Relaxed structures: In0.5Ga0.5As0.9375P0.0625/In0.5Al0.5As on InP(001)

Each layer is strained to the substrate's lattice, and an alloy is one quasirandom cell.

A superlattice of the two layers (Al12As47Ga10In26P), relaxed in r2SCAN:
96
Lattice="8.3226 0 0 0 8.3226 0 0 0 35.0192" pbc="T T T"
In 0.014 4.2 0.706
Ga 4.158 4.203 0.704
In 0.016 8.275 0.706
In 4.155 8.289 0.713
As 6.138 4.165 2.129
As 6.249 0.005 2.247
As 2.195 4.266 2.183
As 2.086 8.213 2.303
In 2.126 2.115 3.708
In 6.197 2.124 3.742
Ga 2.126 6.201 3.702
In 6.208 6.208 3.733
As 0.118 6.136 5.11
As 0.009 2.192 5.226
As 4.052 6.239 5.23
As 4.151 2.076 5.363
Ga 0.045 4.201 6.604
Ga 4.126 4.203 6.637
In 0.039 8.291 6.609
Ga 4.118 8.274 6.652
As 6.256 4.273 7.915
As 2.075 4.174 8.029
As 6.148 8.21 8.023
As 2.172 8.319 8.135
Ga 2.113 2.119 9.418
In 6.209 2.114 9.41
Ga 2.061 6.212 9.439
Ga 6.258 6.205 9.425
P 0.001 6.237 10.682
As 0.109 2.076 10.797
As 4.156 6.142 10.788
As 4.05 2.188 10.907
In 0.039 4.236 12.257
Ga 4.116 4.209 12.294
In 0.049 8.237 12.259
In 4.12 8.286 12.304
As 6.143 4.172 13.651
As 2.176 4.274 13.8
As 6.258 8.321 13.77
As 2.072 8.207 13.917
In 2.109 2.113 15.305
In 6.214 2.123 15.261
Ga 2.122 6.204 15.318
In 6.208 6.207 15.272
As 0.087 6.126 16.698
As 8.301 2.188 16.811
As 4.081 6.238 16.813
As 4.185 2.078 16.907
Al 4.163 4.186 18.192
Al 8.319 4.193 18.192
Al 4.162 8.293 18.197
In 8.31 8.284 18.196
As 2.082 4.163 19.504
As 6.238 4.276 19.549
As 2.187 0.001 19.616
As 6.125 8.215 19.664
In 2.119 2.119 21.119
In 6.206 2.118 21.076
In 2.118 6.207 21.121
Al 6.207 6.209 21.078
As 8.205 6.239 22.486
As 8.312 2.078 22.604
As 4.286 6.127 22.605
As 4.175 2.186 22.721
Al 4.198 4.193 24.11
In 8.278 4.197 24.11
In 4.201 8.284 24.108
In 8.276 8.282 24.108
As 2.184 4.276 25.507
As 6.127 4.164 25.629
As 2.077 8.215 25.62
As 6.238 0 25.743
In 2.115 2.116 27.011
Al 6.208 2.113 27.017
Al 2.112 6.21 27.006
Al 6.21 6.212 27.012
As 8.319 6.129 28.299
As 8.212 2.186 28.411
As 4.164 6.24 28.412
As 4.276 2.08 28.521
Al 4.195 4.191 29.807
Al 8.283 4.193 29.802
Al 4.196 8.291 29.815
In 8.277 8.286 29.81
As 2.078 4.162 31.064
As 2.184 0.005 31.182
As 6.238 4.271 31.21
As 6.122 8.218 31.328
In 2.116 2.124 32.693
In 6.207 2.119 32.738
In 2.12 6.206 32.687
Al 6.206 6.206 32.728
As 8.236 6.238 34.096
As 0.023 2.076 34.223
As 4.25 6.138 34.217
As 4.137 2.188 34.335
